Relaxed structures from a DFT study of these cases:
- (cyclopentadienyl)tris(dimethylamido)hafnium adsorbed on a full inhibitor layer of pivalic acid (bound by tBuCOOH → C5H9O2* + ½ H2; 3.4 per nm²) on bare Cu(111)
- the reaction HfCp(NMe2)3 → C11H22HfN3* + H* (by C-H scission; HfCp(NMe2)3 = (cyclopentadienyl)tris(dimethylamido)hafnium) at a full inhibitor layer of pivalic acid (bound by tBuCOOH → C5H9O2* + ½ H2; 3.4 per nm²) on bare Cu(111)
- the reaction [C5H9O2]* + HfCp(NMe2)3 → NMe2* + [C5H9O2]Hf(C5H5)(NMe2)2* (HfCp(NMe2)3 = (cyclopentadienyl)tris(dimethylamido)hafnium) at a full inhibitor layer of pivalic acid (bound by tBuCOOH → C5H9O2* + ½ H2; 3.4 per nm²) on bare Cu(111)
- the reaction HfCp(NMe2)3 → Hf(C5H5)(NMe2)2* + NMe2* (HfCp(NMe2)3 = (cyclopentadienyl)tris(dimethylamido)hafnium) at a full inhibitor layer of pivalic acid (bound by tBuCOOH → C5H9O2* + ½ H2; 3.4 per nm²) on bare Cu(111)
- (cyclopentadienyl)tris(dimethylamido)hafnium adsorbed on a full inhibitor layer of pivalic acid (bound by tBuCOOH → C5H9O2* + ½ H2; 3.4 per nm²), less one molecule per cell, on bare Cu(111)
- the reaction HfCp(NMe2)3 → C11H22HfN3* + H* (by C-H scission; HfCp(NMe2)3 = (cyclopentadienyl)tris(dimethylamido)hafnium) at a full inhibitor layer of pivalic acid (bound by tBuCOOH → C5H9O2* + ½ H2; 3.4 per nm²), less one molecule per cell, on bare Cu(111)
- the reaction [C5H9O2]* + HfCp(NMe2)3 → NMe2* + [C5H9O2]Hf(C5H5)(NMe2)2* (HfCp(NMe2)3 = (cyclopentadienyl)tris(dimethylamido)hafnium) at a full inhibitor layer of pivalic acid (bound by tBuCOOH → C5H9O2* + ½ H2; 3.4 per nm²), less one molecule per cell, on bare Cu(111)

They can include metastable forms and reference structures, such as a clean host or a free molecule. Learned potentials proposed many of the starting structures, and made any amorphous part.

A slab (C36Cu108H68HfN3O10), relaxed in r2SCAN+rVV10 with the first 54 atoms held:
226
Lattice="13.0813 0 0 -6.5407 11.3288 0 0 0 32.5" pbc="T T F"
Cu 2.907 0 6
Cu 7.267 0 6
Cu 11.628 0 6
Cu 0.727 1.259 6
Cu 5.087 1.259 6
Cu 9.448 1.259 6
Cu -1.454 2.518 6
Cu 2.907 2.518 6
Cu 7.267 2.518 6
Cu 0.727 3.776 6
Cu 5.087 3.776 6
Cu 9.448 3.776 6
Cu -1.454 5.035 6
Cu 2.907 5.035 6
Cu 7.267 5.035 6
Cu -3.634 6.294 6
Cu 0.727 6.294 6
Cu 5.087 6.294 6
Cu -1.454 7.553 6
Cu 2.907 7.553 6
Cu 7.267 7.553 6
Cu -3.634 8.811 6
Cu 0.727 8.811 6
Cu 5.087 8.811 6
Cu -5.814 10.07 6
Cu -1.453 10.07 6
Cu 2.907 10.07 6
Cu 1.454 0 8.056
Cu 5.814 0 8.056
Cu 10.174 0 8.056
Cu -0.727 1.259 8.056
Cu 3.634 1.259 8.056
Cu 7.994 1.259 8.056
Cu 1.454 2.518 8.056
Cu 5.814 2.518 8.056
Cu 10.174 2.518 8.056
Cu -0.727 3.776 8.056
Cu 3.634 3.776 8.056
Cu 7.994 3.776 8.056
Cu -2.907 5.035 8.056
Cu 1.454 5.035 8.056
Cu 5.814 5.035 8.056
Cu -0.727 6.294 8.056
Cu 3.634 6.294 8.056
Cu 7.994 6.294 8.056
Cu -2.907 7.553 8.056
Cu 1.454 7.553 8.056
Cu 5.814 7.553 8.056
Cu -5.087 8.811 8.056
Cu -0.727 8.811 8.056
Cu 3.634 8.811 8.056
Cu -2.907 10.07 8.056
Cu 1.454 10.07 8.056
Cu 5.814 10.07 8.056
Cu -2.195 8.808 10.045
Cu 2.171 1.232 10.134
Cu 6.533 1.24 10.072
Cu 10.899 1.258 10.12
Cu 4.369 2.524 10.111
Cu 8.72 2.49 10.083
Cu -2.165 3.75 10.085
Cu 2.141 3.756 10.113
Cu 6.525 3.785 10.123
Cu 0.006 5.011 10.085
Cu 4.361 4.997 10.101
Cu 8.698 5.023 10.084
Cu -2.184 6.296 10.07
Cu 2.179 6.276 10.07
Cu 6.539 6.277 10.093
Cu -0.02 7.539 10.085
Cu -4.367 7.563 10.085
Cu 4.363 7.552 10.096
Cu 2.18 8.808 10.103
Cu 6.521 8.824 10.129
Cu 4.344 10.043 10.122
Cu -0.022 10.051 10.09
Cu -6.521 11.315 10.141
Cu -2.226 11.308 10.131
Cu 2.182 11.306 10.091
Cu -0.008 2.492 10.175
Cu -4.377 10.075 10.198
Cu -1.471 5.074 12.041
Cu 5.096 1.238 12.093
Cu 9.416 1.247 12.123
Cu 2.923 2.542 12.077
Cu 7.26 2.489 12.057
Cu 9.442 3.769 12.053
Cu 2.901 5.032 12.101
Cu -3.617 6.279 12.074
Cu 0.724 6.314 12.096
Cu 5.066 6.269 12.06
Cu 2.872 7.498 12.108
Cu 7.286 7.523 12.076
Cu -1.455 7.552 12.149
Cu -3.609 8.766 12.15
Cu 0.718 8.772 12.109
Cu -1.456 10.031 12.148
Cu 0.66 11.297 12.086
Cu 5.082 11.303 12.064
Cu 0.723 1.228 12.217
Cu 11.573 2.486 12.22
Cu 0.719 3.797 12.21
Cu 7.307 5.033 12.179
Cu 5.044 8.744 12.198
Cu 2.87 10.001 12.175
Cu 2.934 0.012 12.314
Cu 5.097 3.75 12.273
Cu 7.266 9.997 12.267
H -2.187 8.795 13.106
O 2.347 11.225 13.731
O -0.005 4.349 14.032
H 7.676 2.363 14.142
O 0.952 1.459 14.167
O 11.389 2.891 14.211
O 7.224 5.27 14.153
O 4.972 8.885 14.175
O 2.928 0.422 14.34
O 5.441 3.923 14.265
O 7.055 9.713 14.257
C -1.001 3.849 14.64
H -2.048 6.277 14.628
H 5.904 0.67 14.7
H -0.573 8.549 14.749
C 1.993 1.133 14.802
H 9.313 2.223 14.808
C 6.242 4.763 14.761
C 5.938 9.433 14.776
H 9.72 5.131 14.941
C 1.813 10.978 14.892
C 8.254 2.182 15.061
H 2.007 3.734 15.121
H 3.67 3.13 15.224
H 12.365 0.63 15.294
O 1.667 9.841 15.338
C -2.489 5.618 15.385
H 4.685 6.915 15.407
H -2.434 10.035 15.419
H 4.195 11.295 15.366
H 3.849 5.372 15.545
C 6.326 0.75 15.71
C 7.85 0.859 15.688
H 8.021 3.01 15.734
H -3.125 8.424 15.661
C 2.723 3.209 15.757
H 0.21 5.956 15.795
C -0.403 8.44 15.822
C 11.681 0.044 15.903
C -1.463 4.597 15.903
H 7.147 7.075 15.923
C 4.584 6.017 16.019
H 0.55 8.044 16.134
C -2.586 9.24 16.149
H 5.912 1.649 16.165
C 2.181 1.834 16.164
C 5.931 5.29 16.168
H -2.831 6.236 16.219
C 5.678 9.961 16.192
H 0.124 2.467 16.274
H -0.524 11.208 16.289
H 10.222 3.028 16.45
H 3.732 9.012 16.351
C -0.288 5.33 16.534
H -5.333 10.538 16.456
H 4.065 0.833 16.551
C 7.018 6.254 16.631
H 2.88 3.803 16.662
H 7.975 5.732 16.714
N -1.303 8.743 16.682
H 11.505 0.573 16.843
C 0.887 2.054 16.925
H 5.086 3.409 16.866
C 10.926 3.701 16.93
H 0.453 4.633 16.921
H 4.212 6.308 17.004
C 4.611 9.2 16.969
H -3.199 9.623 16.958
C 6.977 9.988 16.991
C 8.367 0.772 17.126
C 3.171 1.14 17.082
H 9.45 0.874 17.174
C 5.804 4.157 17.188
H 7.341 8.971 17.158
H 0.502 1.139 17.363
H 6.766 3.669 17.362
H -0.639 5.952 17.362
H 4.993 8.254 17.351
H 2.718 0.26 17.545
H -1.443 3.104 17.501
H 2.059 7.225 17.532
H 10.367 4.325 17.635
H 6.759 6.661 17.613
H 1.543 11.147 17.572
H 7.924 1.58 17.718
H 1.078 2.758 17.742
H 4.306 9.81 17.826
H 3.457 1.824 17.887
H 1.519 8.872 17.881
H -3.66 7.16 18.006
H 6.808 10.449 17.969
H 5.464 4.571 18.143
C 1.776 7.907 18.345
H -1.979 11.219 18.84
H 5.923 0.995 18.872
C -3.171 7.447 18.924
Hf -0.895 8.568 18.876
H 1.37 5.383 19.017
H 2.665 8.087 18.962
N 0.676 7.364 19.139
H -3.877 9.543 19.212
C 5.463 0.151 19.402
H -2.021 5.628 19.475
N -0.172 10.351 19.488
C -3.284 8.709 19.562
C -2.321 6.639 19.707
C 1.055 6.121 19.767
H 8.089 0.181 19.872
H 0.225 5.699 20.331
H 1.664 9.804 20.342
C 0.993 10.661 20.29
H 5.15 0.503 20.398
H 1.899 6.272 20.453
C -2.503 8.679 20.74
C -1.897 7.402 20.823
H 0.704 10.931 21.317
H -2.38 9.49 21.443
H -1.226 7.073 21.603

A slab (C25Cu108H45O10), relaxed in r2SCAN+rVV10 with the first 54 atoms held:
188
Lattice="13.0813 0 0 -6.5407 11.3288 0 0 0 25" pbc="T T F"
Cu 2.907 0 6
Cu 7.267 0 6
Cu 11.628 0 6
Cu 0.727 1.259 6
Cu 5.087 1.259 6
Cu 9.448 1.259 6
Cu -1.454 2.518 6
Cu 2.907 2.518 6
Cu 7.267 2.518 6
Cu 0.727 3.776 6
Cu 5.087 3.776 6
Cu 9.448 3.776 6
Cu -1.454 5.035 6
Cu 2.907 5.035 6
Cu 7.267 5.035 6
Cu -3.634 6.294 6
Cu 0.727 6.294 6
Cu 5.087 6.294 6
Cu -1.454 7.553 6
Cu 2.907 7.553 6
Cu 7.267 7.553 6
Cu -3.634 8.811 6
Cu 0.727 8.811 6
Cu 5.087 8.811 6
Cu -5.814 10.07 6
Cu -1.453 10.07 6
Cu 2.907 10.07 6
Cu 1.454 0 8.056
Cu 5.814 0 8.056
Cu 10.174 0 8.056
Cu -0.727 1.259 8.056
Cu 3.634 1.259 8.056
Cu 7.994 1.259 8.056
Cu 1.454 2.518 8.056
Cu 5.814 2.518 8.056
Cu 10.174 2.518 8.056
Cu -0.727 3.776 8.056
Cu 3.634 3.776 8.056
Cu 7.994 3.776 8.056
Cu -2.907 5.035 8.056
Cu 1.454 5.035 8.056
Cu 5.814 5.035 8.056
Cu -0.727 6.294 8.056
Cu 3.634 6.294 8.056
Cu 7.994 6.294 8.056
Cu -2.907 7.553 8.056
Cu 1.454 7.553 8.056
Cu 5.814 7.553 8.056
Cu -5.087 8.811 8.056
Cu -0.727 8.811 8.056
Cu 3.634 8.811 8.056
Cu -2.907 10.07 8.056
Cu 1.454 10.07 8.056
Cu 5.814 10.07 8.056
Cu 10.885 1.243 10.072
Cu 2.197 1.278 10.131
Cu -0.001 2.506 10.064
Cu 8.683 2.495 10.122
Cu 6.517 3.749 10.112
Cu 2.167 3.8 10.121
Cu 10.886 3.755 10.051
Cu 0.006 5.029 10.056
Cu 8.727 5.01 10.08
Cu -2.187 6.292 10.069
Cu 2.192 6.268 10.143
Cu 6.522 6.273 10.088
Cu 0.01 7.547 10.116
Cu 4.336 7.516 10.114
Cu 8.713 7.542 10.078
Cu -2.171 8.82 10.11
Cu 6.535 8.79 10.072
Cu -0.007 10.035 10.131
Cu 4.346 10.041 10.075
Cu -4.348 10.087 10.097
Cu -2.164 11.31 10.147
Cu 2.158 11.3 10.082
Cu 6.536 11.321 10.076
Cu 6.502 1.263 10.165
Cu 4.339 2.53 10.156
Cu 4.343 5.019 10.181
Cu 2.171 8.759 10.156
Cu -1.486 5.034 12.047
Cu 0.667 1.245 12.083
Cu 9.458 1.202 12.112
Cu 11.583 2.458 12.092
Cu 2.832 2.707 12.148
Cu 9.488 3.742 12.112
Cu 0.594 3.755 12.114
Cu 7.332 5.022 12.056
Cu 0.687 6.223 12.093
Cu 5.171 6.287 12.141
Cu 9.446 6.283 12.108
Cu -1.475 7.508 12.102
Cu 7.314 7.562 12.112
Cu -3.645 8.779 12.102
Cu 5.103 8.834 12.072
Cu 2.915 10.056 12.111
Cu 7.257 10.056 12.096
Cu -3.678 11.268 12.149
Cu 0.738 11.31 12.099
Cu 5.073 11.297 12.104
Cu 5.027 1.25 12.224
Cu 7.308 2.478 12.245
Cu 5.136 3.779 12.182
Cu 2.921 7.449 12.216
Cu 0.752 8.738 12.22
Cu -1.439 10.001 12.236
O 3.672 0.789 13.853
O 5.508 7.091 13.935
Cu -1.009 3.809 13.975
O 2.42 2.61 14.118
O 5.345 3.93 14.107
O 7.265 2.78 14.193
H 9.747 5.136 14.155
O 3.295 7.262 14.158
O 0.745 8.875 14.174
O -1.214 9.952 14.199
H 0.132 0.668 14.288
C 2.735 1.443 14.456
H -1.168 6.277 14.575
H 8.888 6.624 14.645
C 4.468 7.461 14.577
H -4.807 10.11 14.566
C 6.319 3.419 14.738
H 4.533 10.157 14.696
C -0.177 9.505 14.768
C 9.3 5.67 15.006
H -2.025 7.732 15.112
H 2.961 9.489 15.161
C 0.439 0.979 15.299
H 6.593 9.047 15.257
H 0.19 2.032 15.433
H 8.475 5.057 15.363
C -1.61 6.775 15.446
H -3.271 10.323 15.38
H 6.83 0.601 15.502
C 1.928 0.708 15.538
C 3.984 9.647 15.497
C -4.331 10.538 15.457
H 1.813 11.064 15.645
O -1.449 3.869 15.742
C 4.658 8.306 15.839
H -0.155 0.399 16.008
C -2.718 5.933 16.071
C 6.126 8.575 16.119
C 0.838 11.207 16.107
H 4.197 2.981 16.217
H 4.932 5.234 16.231
H 6.64 5.689 16.25
H -0.802 6.968 16.151
C 0.055 9.887 16.231
C 6.279 3.546 16.263
H 1.593 8.37 16.327
H -4.742 10.037 16.333
H 5.29 1.608 16.449
H 8.096 2.337 16.429
H 6.681 7.668 16.352
H 3.988 10.301 16.372
H -1.804 10.958 16.508
C -2.142 4.587 16.583
C 5.91 4.978 16.634
C 5.114 2.651 16.701
H 3.092 7.113 16.806
C 2.252 1.242 16.942
H -3.761 7.646 16.868
H 2.111 2.322 16.993
C 7.584 3.14 16.95
H 8.282 3.971 17.031
C 0.882 8.853 16.986
H -1.873 9.271 17.027
H 6.208 9.253 16.972
C -1.241 10.159 16.98
H 7.528 0.298 17.103
C 3.996 7.66 17.065
C -3.351 6.699 17.232
H 3.262 0.995 17.257
H 0.248 8.086 17.433
H 1.556 0.779 17.645
H 4.684 6.973 17.552
O -2.335 4.236 17.734
H 5.884 5.067 17.723
H 8.928 6.122 17.694
H 4.985 2.724 17.783
H 3.733 8.434 17.787
H 1.425 9.339 17.799
H 7.374 2.815 17.971
H -2.615 6.908 18.01
H -1.003 10.461 18.003

A slab (C36Cu108H68HfN3O10), relaxed in r2SCAN+rVV10 with the first 54 atoms held:
226
Lattice="13.0813 0 0 -6.5407 11.3288 0 0 0 32.5" pbc="T T F"
Cu 2.907 0 6
Cu 7.267 0 6
Cu 11.628 0 6
Cu 0.727 1.259 6
Cu 5.087 1.259 6
Cu 9.448 1.259 6
Cu -1.454 2.518 6
Cu 2.907 2.518 6
Cu 7.267 2.518 6
Cu 0.727 3.776 6
Cu 5.087 3.776 6
Cu 9.448 3.776 6
Cu -1.454 5.035 6
Cu 2.907 5.035 6
Cu 7.267 5.035 6
Cu -3.634 6.294 6
Cu 0.727 6.294 6
Cu 5.087 6.294 6
Cu -1.454 7.553 6
Cu 2.907 7.553 6
Cu 7.267 7.553 6
Cu -3.634 8.811 6
Cu 0.727 8.811 6
Cu 5.087 8.811 6
Cu -5.814 10.07 6
Cu -1.453 10.07 6
Cu 2.907 10.07 6
Cu 1.454 0 8.056
Cu 5.814 0 8.056
Cu 10.174 0 8.056
Cu -0.727 1.259 8.056
Cu 3.634 1.259 8.056
Cu 7.994 1.259 8.056
Cu 1.454 2.518 8.056
Cu 5.814 2.518 8.056
Cu 10.174 2.518 8.056
Cu -0.727 3.776 8.056
Cu 3.634 3.776 8.056
Cu 7.994 3.776 8.056
Cu -2.907 5.035 8.056
Cu 1.454 5.035 8.056
Cu 5.814 5.035 8.056
Cu -0.727 6.294 8.056
Cu 3.634 6.294 8.056
Cu 7.994 6.294 8.056
Cu -2.907 7.553 8.056
Cu 1.454 7.553 8.056
Cu 5.814 7.553 8.056
Cu -5.087 8.811 8.056
Cu -0.727 8.811 8.056
Cu 3.634 8.811 8.056
Cu -2.907 10.07 8.056
Cu 1.454 10.07 8.056
Cu 5.814 10.07 8.056
Cu -0.003 0.014 10.1
Cu 2.163 1.242 10.132
Cu 6.539 1.259 10.108
Cu 10.895 1.257 10.069
Cu 4.361 2.523 10.105
Cu 8.684 2.504 10.13
Cu 6.519 3.744 10.144
Cu 2.18 3.787 10.123
Cu 10.894 3.759 10.054
Cu 0.007 5.017 10.071
Cu 8.715 5.012 10.08
Cu -2.187 6.282 10.066
Cu 2.202 6.257 10.101
Cu 6.522 6.286 10.124
Cu 4.359 7.511 10.071
Cu 8.683 7.538 10.119
Cu 0.002 7.555 10.09
Cu -2.182 8.822 10.108
Cu 2.149 8.797 10.103
Cu 6.549 8.782 10.09
Cu -4.354 10.084 10.109
Cu -0.025 10.051 10.129
Cu 4.35 10.06 10.053
Cu 2.17 11.319 10.077
Cu 0.027 2.521 10.151
Cu 4.355 4.995 10.174
Cu -2.203 11.303 10.154
Cu 0.719 6.304 12.028
Cu 5.062 8.842 12.023
Cu 5.096 1.234 12.089
Cu 9.469 1.226 12.127
Cu 2.921 2.501 12.058
Cu 11.576 2.501 12.1
Cu 9.474 3.749 12.114
Cu -1.477 5.004 12.069
Cu 7.301 5.015 12.072
Cu 5.083 6.253 12.126
Cu 9.444 6.279 12.088
Cu -1.487 7.517 12.07
Cu 2.919 7.564 12.052
Cu -3.646 8.79 12.099
Cu 7.244 10.042 12.067
Cu 2.902 10.075 12.095
Cu 0.755 11.327 12.08
Cu 5.053 11.313 12.088
Cu 0.662 1.256 12.231
Cu 0.779 3.817 12.182
Cu 0.741 8.779 12.208
Cu 7.317 2.475 12.301
Cu 5.121 3.712 12.255
Cu 7.262 7.542 12.297
Cu -1.454 10.041 12.256
Cu -3.669 11.321 12.258
N 1.109 4.376 14.034
O 4.677 6.699 13.991
Cu -0.768 3.672 14.076
H -2.933 5.246 14.086
H 0.235 6.311 14.051
O 2.633 0.149 14.226
O 0.57 1.025 14.229
H 2.019 6.279 14.247
O 0.651 8.779 14.203
O -1.092 10.188 14.227
O 7.25 2.61 14.321
O 5.261 3.635 14.251
O 6.685 7.655 14.292
H 2.389 2.722 14.396
H 4.214 9.707 14.436
C 1.079 5.754 14.486
H 8.696 6.114 14.613
H -1.531 7.224 14.626
C 5.491 7.425 14.639
H 3.109 4.307 14.691
C 1.576 0.524 14.808
C 2.182 3.727 14.769
C -0.113 9.613 14.773
C 6.281 3.208 14.865
C 9.495 5.445 14.945
H 5.836 10.017 15.049
H -3.024 8.034 15.087
H 9.065 4.487 15.231
C 4.853 9.639 15.326
H 7.977 0.357 15.352
H 2.808 7.95 15.359
C -2.204 7.418 15.465
H 2.329 10.17 15.504
H 0.953 5.823 15.581
H 1.915 3.648 15.836
H 7.152 5.527 15.808
C 4.916 8.192 15.835
O -1.353 4.148 15.926
H -5.362 9.511 15.903
C -2.78 6.119 16.037
C 1.594 10.807 15.985
H 5.608 0.474 16.145
H 5.426 5.459 16.148
H 4.42 10.282 16.093
C 3.51 7.724 16.162
H -1.666 7.983 16.221
H -3.694 9.93 16.247
C 0.283 10.034 16.197
C 1.531 0.305 16.325
H 3.487 6.647 16.34
H 3.572 0.974 16.397
C 6.371 3.549 16.369
C 6.4 5.075 16.447
H 12.429 0.299 16.465
H 8.527 3.186 16.533
C -1.651 5.206 16.497
C -4.726 10.139 16.527
H 4.224 3.428 16.588
H 0.951 7.994 16.593
H 0.097 1.842 16.841
C -0.764 10.948 16.798
C 0.21 0.759 16.936
H 8.602 7.102 16.899
H 6.824 7.994 16.883
H -1.715 10.429 16.922
H 1.993 11.141 16.948
C 2.665 1.082 16.981
C 7.595 2.931 17.038
H 7.522 1.846 17.051
H 2.422 2.14 17.067
C 5.118 3.131 17.135
C 5.769 8.106 17.105
H 3.172 8.233 17.067
C 0.515 8.835 17.125
C -3.659 6.471 17.24
H 5.081 2.064 17.325
H 6.595 5.373 17.479
H 2.684 4.952 17.647
O -1.012 5.598 17.561
H -0.413 8.501 17.591
H -4.876 9.866 17.575
H 8.994 5.578 17.699
H 5.454 7.262 17.719
H 5.641 9.017 17.695
H -0.434 11.302 17.78
H 1.192 9.124 17.934
H 0.204 0.5 17.999
H 2.848 0.693 17.988
H -3.089 7.024 17.986
H 7.65 3.278 18.075
H 5.114 3.642 18.103
H 1.609 6.266 18.136
H 10.767 2.859 18.354
C 2.269 5.474 18.518
H 3.096 5.977 19.04
H 2.909 2.969 19.133
C 11.089 3.202 19.327
N 1.55 4.559 19.398
Hf -0.367 5.142 19.428
H -0.188 1.968 19.704
H 9.621 4.813 19.808
C 2.426 3.544 19.932
H -1.29 8.773 19.894
C -0.872 2.731 20.042
H -2.283 7.314 19.97
C 10.494 4.241 20.089
N -0.222 6.986 20.271
C -1.408 7.807 20.406
H 1.14 8.588 20.445
H 3.226 3.995 20.537
H 1.874 2.85 20.565
H 1.804 6.984 20.812
C 0.918 7.613 20.903
C -0.765 3.48 21.241
C -1.835 4.406 21.277
H -1.641 8.019 21.462
H -0.002 3.369 21.997
H 0.738 7.793 21.973
H -2.033 5.121 22.061

A slab (C36Cu108H68HfN3O10), relaxed in r2SCAN+rVV10 with the first 54 atoms held:
226
Lattice="13.0813 0 0 -6.5407 11.3288 0 0 0 32.5" pbc="T T F"
Cu 2.907 0 6
Cu 7.267 0 6
Cu 11.628 0 6
Cu 0.727 1.259 6
Cu 5.087 1.259 6
Cu 9.448 1.259 6
Cu -1.454 2.518 6
Cu 2.907 2.518 6
Cu 7.267 2.518 6
Cu 0.727 3.776 6
Cu 5.087 3.776 6
Cu 9.448 3.776 6
Cu -1.454 5.035 6
Cu 2.907 5.035 6
Cu 7.267 5.035 6
Cu -3.634 6.294 6
Cu 0.727 6.294 6
Cu 5.087 6.294 6
Cu -1.454 7.553 6
Cu 2.907 7.553 6
Cu 7.267 7.553 6
Cu -3.634 8.811 6
Cu 0.727 8.811 6
Cu 5.087 8.811 6
Cu -5.814 10.07 6
Cu -1.453 10.07 6
Cu 2.907 10.07 6
Cu 1.454 0 8.056
Cu 5.814 0 8.056
Cu 10.174 0 8.056
Cu -0.727 1.259 8.056
Cu 3.634 1.259 8.056
Cu 7.994 1.259 8.056
Cu 1.454 2.518 8.056
Cu 5.814 2.518 8.056
Cu 10.174 2.518 8.056
Cu -0.727 3.776 8.056
Cu 3.634 3.776 8.056
Cu 7.994 3.776 8.056
Cu -2.907 5.035 8.056
Cu 1.454 5.035 8.056
Cu 5.814 5.035 8.056
Cu -0.727 6.294 8.056
Cu 3.634 6.294 8.056
Cu 7.994 6.294 8.056
Cu -2.907 7.553 8.056
Cu 1.454 7.553 8.056
Cu 5.814 7.553 8.056
Cu -5.087 8.811 8.056
Cu -0.727 8.811 8.056
Cu 3.634 8.811 8.056
Cu -2.907 10.07 8.056
Cu 1.454 10.07 8.056
Cu 5.814 10.07 8.056
Cu 10.89 3.748 10.048
Cu 2.183 1.249 10.121
Cu 6.522 1.25 10.091
Cu 10.894 1.258 10.087
Cu -0.002 2.546 10.136
Cu 4.32 2.525 10.14
Cu 8.683 2.493 10.099
Cu 6.511 3.746 10.127
Cu -0.007 5.009 10.092
Cu 8.703 5.016 10.067
Cu -2.194 6.273 10.068
Cu 2.188 6.253 10.089
Cu 6.52 6.285 10.124
Cu 0.005 7.522 10.102
Cu 4.361 7.511 10.08
Cu 8.691 7.522 10.124
Cu -2.177 8.808 10.102
Cu 2.152 8.792 10.088
Cu 6.549 8.774 10.097
Cu -0.021 10.036 10.108
Cu -4.358 10.069 10.106
Cu 4.354 10.055 10.061
Cu -2.191 11.292 10.123
Cu 2.173 11.314 10.077
Cu 6.529 11.32 10.07
Cu 2.171 3.768 10.178
Cu 4.345 5.015 10.19
Cu 2.922 7.561 12.034
Cu 5.088 1.209 12.073
Cu 9.462 1.221 12.135
Cu 0.637 1.252 12.076
Cu 9.408 3.743 12.061
Cu -1.54 4.998 12.079
Cu 7.29 5.024 12.077
Cu 0.708 6.265 12.08
Cu -1.497 7.495 12.077
Cu 0.749 8.741 12.148
Cu -3.624 8.763 12.094
Cu 5.061 8.85 12.051
Cu 2.911 10.072 12.097
Cu 7.238 10.079 12.081
Cu 0.752 11.3 12.06
Cu 5.065 11.32 12.119
Cu 7.288 2.448 12.207
Cu 2.865 2.457 12.197
Cu 11.56 2.509 12.19
Cu 5.113 3.721 12.199
Cu 9.443 6.243 12.159
Cu 5.124 6.313 12.172
Cu -1.433 10.006 12.23
Cu -3.642 11.26 12.184
Cu 0.647 3.759 12.284
Cu 7.307 7.565 12.261
H 3.177 5.045 13.265
N 1.104 5.151 13.622
Cu 10.634 3.906 14.033
O 2.887 0.082 14.15
O 2.487 2.286 14.148
C 2.481 5.263 14.081
O 4.969 6.794 14.085
O 0.68 8.653 14.117
O 7.245 2.543 14.197
O 5.248 3.563 14.162
O 6.939 7.847 14.232
O -0.989 10.151 14.18
H 2.682 6.279 14.444
H -0.811 5.398 14.46
C 2.465 1.145 14.684
C 5.819 7.505 14.699
C -0.01 9.545 14.693
C 6.278 3.133 14.752
C 0.243 5.446 14.757
H 2.696 4.55 14.885
H -0.189 1.119 14.964
H 3.654 8.945 15.047
H 5.069 9.992 14.975
H 2.312 10.606 15.002
H -6.026 10.822 14.973
H 7.673 0.583 15.147
H 0.441 6.459 15.135
H 6.291 5.54 15.529
C 0.368 0.395 15.57
H 0.406 4.734 15.578
H -1.871 6.895 15.579
C 4.519 9.298 15.612
H 7.954 4.958 15.714
H -3.607 6.624 15.739
C 1.569 11.056 15.661
C 1.72 0.974 16.012
O 10.494 4.105 15.958
C 5.373 8.094 16.043
C 0.499 10.021 16.049
H 0.929 2.976 16.083
C 6.951 4.942 16.147
C 6.42 3.511 16.231
H 3.674 6.744 16.243
H 5.454 0.147 16.302
C -2.704 6.907 16.283
H 1.918 8.394 16.255
H 7.251 9.151 16.324
H 12.845 0.137 16.441
H 4.339 4.1 16.402
H -3.82 10.413 16.373
H 8.374 2.589 16.461
H 4.162 9.832 16.495
H 8.622 0.081 16.557
H -2.836 7.936 16.625
C 1.473 2.291 16.73
C 1.142 8.887 16.836
H 4.676 2.452 16.949
C 5.062 3.475 16.924
C 4.474 7.16 16.854
C 6.568 8.523 16.887
C -0.625 10.658 16.855
C -4.09 11.316 16.92
C 7.431 2.673 17.002
H 2.401 2.774 17.04
C -2.376 4.533 17.092
H 6.984 5.374 17.148
H 0.401 8.14 17.111
H -1.407 9.925 17.07
H 10.765 0.811 17.182
H 7.049 1.673 17.196
H 7.128 7.651 17.231
H 3.364 0.431 17.321
H 5.033 6.335 17.293
C -2.455 6.004 17.49
H 0.867 2.106 17.622
H -0.272 6.171 17.569
H 4.023 7.731 17.67
H 6.218 9.072 17.767
H 1.59 9.281 17.754
H -4.728 11.037 17.765
H -0.245 11.033 17.81
H 7.623 3.16 17.965
H 5.159 3.827 17.956
O -2.058 3.717 18.059
H 8.521 5.973 18.063
C 10.752 0.626 18.246
C -1.142 6.37 18.197
H -1.157 7.435 18.436
C 9.491 6.17 18.513
H 12.902 0.285 18.725
H 8.598 0.845 18.754
H 0.654 4.091 18.899
H -3.588 7.202 18.874
C 11.878 0.36 19.06
C 9.61 0.659 19.081
H -1.034 5.814 19.129
H 9.624 5.499 19.363
Hf 11.062 2.63 19.731
H 1.724 3.128 19.927
C 0.874 3.826 19.933
C 11.433 0.235 20.399
C 10.032 0.42 20.412
H 7.972 2.346 20.414
H 1.197 4.738 20.454
N -0.29 3.248 20.578
H 7.643 4.034 20.809
N 9.67 3.472 20.963
C 8.259 3.161 21.077
H 12.058 0.036 21.257
H 9.397 0.393 21.284
H 9.399 5.452 21.662
H -2.026 4.837 21.779
C 10.005 4.559 21.871
H 0.799 2.14 22.024
C -0.012 2.881 21.953
H 7.99 2.88 22.107
H -0.899 2.459 22.435
H 0.291 3.759 22.542
H 9.811 4.276 22.918
